Relaxed structures: P42/nmc HfO2(100) on C2/c GdNbO4(010)

3 cells of HfO2(100) on 2 of GdNbO4(010), with [001] along [001]; the film is strained by +2.9% and −4.5% in the plane and +0.7% along its normal. The learned potential PET-MAD placed the film on the substrate, for up to three pairs of terminations. DFT then relaxed up to 6 Å on each side of the interface, with the rest of the substrate held and the rest of the film rigid, and the same atoms of each slab alone.

The interface (16 Gd, 33 Hf, 16 Nb and 130 O atoms), relaxed in r2SCAN+rVV10:
195
Lattice="5.095 0 0 0.7955 10.6199 0 0 0 56" pbc="T T F"
O 2.804 1.103 7.552
O 5.243 4.219 7.553
O 3.201 6.413 7.552
O 5.641 9.529 7.553
Gd 1.473 2.656 8.539
Gd 1.871 7.966 8.539
Nb 3.821 0.003 8.597
Nb 4.219 5.312 8.597
O 5.049 1.275 9.418
O 2.996 4.035 9.413
O 5.447 6.585 9.418
O 3.394 9.345 9.413
O 2.444 1.322 10.229
O 0.505 3.988 10.229
O 2.842 6.632 10.229
O 0.903 9.298 10.229
Nb 1.273 0.002 11
Nb 1.671 5.311 11
Gd 4.022 2.656 11.243
Gd 4.42 7.965 11.243
O 5.151 0.846 12.119
O 2.889 4.465 12.116
O 5.549 6.155 12.119
O 3.287 9.775 12.116
O 2.666 1.815 12.993
O 0.279 3.495 12.993
O 3.064 7.125 12.993
O 0.677 8.805 12.993
Gd 3.821 0 13.888
Gd 4.219 5.31 13.888
Nb 1.473 2.655 14.134
Nb 1.87 7.965 14.134
O 0.322 1.356 14.955
O 2.623 3.954 14.955
O 0.72 6.665 14.955
O 3.021 9.264 14.955
O 2.869 1.356 15.66
O 5.171 3.954 15.66
O 3.267 6.665 15.66
O 5.569 9.264 15.66
Nb 4.02 2.655 16.481
Nb 4.418 7.965 16.481
Gd 1.274 0 16.728
Gd 1.671 5.31 16.728
O 5.214 1.815 17.623
O 2.826 3.495 17.623
O 5.611 7.125 17.623
O 3.224 8.805 17.623
O 2.628 0.84 18.5
O 5.413 4.47 18.5
O 3.025 6.15 18.5
O 5.81 9.78 18.5
Gd 1.473 2.655 19.395
Gd 1.87 7.965 19.395
Nb 3.821 0 19.642
Nb 4.219 5.31 19.642
O 4.972 1.299 20.463
O 3.068 4.011 20.463
O 5.37 6.609 20.463
O 3.466 9.32 20.463
O 2.425 1.299 21.167
O 0.521 4.011 21.167
O 2.822 6.609 21.167
O 0.918 9.32 21.167
Nb 1.274 0 21.988
Nb 1.671 5.31 21.988
Gd 4.02 2.655 22.235
Gd 4.418 7.965 22.235
O 0.08 0.84 23.13
O 2.865 4.47 23.13
O 0.478 6.15 23.13
O 3.263 9.78 23.13
O 2.671 1.798 24.012
O 0.286 3.495 23.966
O 3.026 7.111 23.971
O 0.71 8.815 24.025
Gd 4.191 5.344 24.87
Gd 4.661 10.596 24.911
Nb 1.457 2.654 25.114
Nb 1.893 7.957 25.198
O 0.526 6.769 25.925
O 3.323 9.073 25.902
O 0.276 1.417 26
O 2.709 3.883 25.951
O 5.267 4.04 26.551
O 2.83 1.249 26.664
O 2.982 6.687 26.658
O 0.845 9.16 26.776
Nb 4.004 2.695 27.207
Nb 4.438 7.923 27.286
Gd 1.635 5.181 27.919
Gd 1.328 0.18 28.132
O 4.854 6.46 28.448
O 2.851 3.279 28.541
O 3.879 9.25 28.464
O 5.176 2.225 28.578
O 2.642 0.646 30.05
O 0.129 0.299 30.07
O 1.391 5.08 30.122
Hf 3.865 2.309 30.331
O 0.864 7.956 30.391
O 3.436 7.762 30.459
Hf 4.716 6.17 30.585
Hf 4.569 9.471 30.561
O 3.908 4.302 30.753
O 2.274 2.53 31.694
Hf 1.289 0.713 31.837
O 4.839 2.084 32.033
Hf 2.091 7.914 32.03
Hf 2.139 4.54 32.054
O 0.723 9.662 32.228
O 3.282 9.656 32.176
O 0.739 6.17 32.297
O 3.297 6.19 32.328
O 0.913 0.846 33.922
O 1.038 4.219 33.897
O 3.538 4.216 33.882
Hf 4.707 5.922 34.032
O 1.442 7.943 33.998
O 3.401 0.757 34.13
Hf 4.514 2.389 34.072
O 3.974 7.812 34.148
Hf 4.995 9.51 34.104
Hf 1.871 0.822 35.791
O 0.456 2.524 35.79
O 3.028 2.511 35.792
Hf 2.137 4.362 35.791
O 0.722 6.064 35.79
O 3.293 6.051 35.792
Hf 2.402 7.902 35.791
O 0.987 9.604 35.79
O 3.558 9.591 35.792
O 0.849 0.731 37.586
O 3.373 0.748 37.587
Hf 4.53 2.438 37.586
O 1.114 4.271 37.586
O 3.638 4.288 37.587
Hf 4.795 5.978 37.586
O 1.379 7.811 37.586
O 3.903 7.828 37.587
Hf 5.06 9.518 37.586
Hf 1.871 0.822 39.381
O 0.456 2.524 39.381
O 3.028 2.511 39.383
Hf 2.137 4.362 39.381
O 0.722 6.064 39.381
O 3.293 6.051 39.383
Hf 2.402 7.902 39.381
O 0.987 9.604 39.381
O 3.558 9.591 39.383
O 0.849 0.731 41.177
O 3.373 0.748 41.178
Hf 4.53 2.438 41.177
O 1.114 4.271 41.177
O 3.638 4.288 41.178
Hf 4.795 5.978 41.177
O 1.379 7.811 41.177
O 3.903 7.828 41.178
Hf 5.06 9.518 41.177
Hf 1.871 0.822 42.972
O 0.456 2.524 42.971
O 3.028 2.511 42.973
Hf 2.137 4.362 42.972
O 0.722 6.064 42.971
O 3.293 6.051 42.973
Hf 2.402 7.902 42.972
O 0.987 9.604 42.971
O 3.558 9.591 42.973
O 3.405 0.718 44.672
Hf 4.475 2.394 44.672
O 3.67 4.258 44.672
Hf 4.74 5.934 44.672
O 3.935 7.798 44.672
Hf 5.005 9.473 44.672
O 0.89 0.814 44.826
O 1.155 4.354 44.826
O 1.42 7.893 44.826
O 2.78 2.498 46.623
O 0.249 2.579 46.586
O 3.045 6.038 46.623
O 0.514 6.119 46.586
O 3.311 9.578 46.623
O 0.779 9.659 46.586
Hf 1.48 0.777 46.862
Hf 1.745 4.317 46.862
Hf 2.01 7.857 46.862
Hf 4.112 2.508 48.166
Hf 4.377 6.048 48.166
Hf 4.642 9.588 48.166
O 0.194 0.752 48.437
O 0.46 4.292 48.437
O 0.725 7.832 48.437
O 2.854 0.785 48.495
O 3.12 4.325 48.495
O 3.385 7.865 48.495

The strained slab of P42/nmc HfO2(100) alone (33 Hf and 66 O atoms), relaxed in r2SCAN+rVV10:
99
Lattice="5.095 0 0 0.7955 10.6199 0 0 0 32" pbc="T T F"
O 2.865 0.771 6.907
O 3.13 4.311 6.907
O 3.395 7.85 6.907
O 0.209 0.745 6.951
O 0.473 4.285 6.951
O 0.74 7.826 6.95
Hf 4.125 2.494 7.226
Hf 4.389 6.034 7.225
Hf 4.654 9.574 7.225
Hf 1.496 0.766 8.529
Hf 1.761 4.306 8.528
Hf 2.026 7.846 8.528
O 2.798 2.486 8.773
O 0.268 2.568 8.796
O 3.063 6.026 8.772
O 0.532 6.107 8.795
O 0.798 9.648 8.796
O 3.328 9.566 8.772
O 0.885 0.791 10.562
O 1.151 4.332 10.561
O 1.415 7.871 10.562
O 3.407 0.715 10.707
Hf 4.485 2.393 10.706
O 3.673 4.255 10.708
Hf 4.75 5.933 10.706
O 3.938 7.795 10.707
Hf 5.015 9.473 10.706
Hf 1.883 0.812 12.409
O 0.468 2.514 12.409
O 3.039 2.502 12.411
Hf 2.148 4.352 12.409
O 3.304 6.042 12.411
O 0.733 6.054 12.409
Hf 2.413 7.892 12.409
O 0.998 9.594 12.409
O 3.57 9.582 12.411
O 0.86 0.722 14.204
O 3.385 0.739 14.206
Hf 4.542 2.429 14.205
O 1.125 4.262 14.204
O 3.65 4.279 14.206
Hf 4.807 5.969 14.205
O 1.39 7.802 14.204
O 3.915 7.819 14.206
Hf 5.072 9.509 14.205
Hf 1.883 0.812 16
O 0.468 2.514 15.999
O 3.039 2.502 16.001
Hf 2.148 4.352 16
O 3.304 6.042 16.001
O 0.733 6.054 15.999
Hf 2.413 7.892 16
O 0.998 9.594 15.999
O 3.57 9.582 16.001
O 0.86 0.722 17.795
O 3.385 0.739 17.796
Hf 4.542 2.429 17.795
O 1.125 4.262 17.795
O 3.65 4.279 17.796
Hf 4.807 5.969 17.795
O 1.39 7.802 17.795
O 3.915 7.819 17.796
Hf 5.072 9.509 17.795
Hf 1.883 0.812 19.59
O 0.468 2.514 19.59
O 3.039 2.502 19.592
Hf 2.148 4.352 19.59
O 3.304 6.042 19.592
O 0.733 6.054 19.59
Hf 2.413 7.892 19.59
O 0.998 9.594 19.59
O 3.57 9.582 19.592
O 3.417 0.709 21.29
Hf 4.486 2.384 21.29
O 3.682 4.249 21.29
Hf 4.752 5.924 21.29
O 3.947 7.789 21.29
Hf 5.017 9.464 21.29
O 0.901 0.804 21.444
O 1.166 4.344 21.444
O 1.432 7.884 21.444
O 2.792 2.489 23.241
O 0.261 2.569 23.204
O 3.057 6.029 23.241
O 0.526 6.109 23.204
O 0.791 9.649 23.204
O 3.322 9.569 23.241
Hf 1.492 0.768 23.481
Hf 1.757 4.308 23.481
Hf 2.022 7.848 23.481
Hf 4.123 2.499 24.784
Hf 4.388 6.039 24.784
Hf 4.654 9.579 24.784
O 0.206 0.743 25.056
O 2.866 0.776 25.113
O 0.471 4.283 25.056
O 3.131 4.316 25.113
O 0.736 7.823 25.056
O 3.396 7.856 25.113
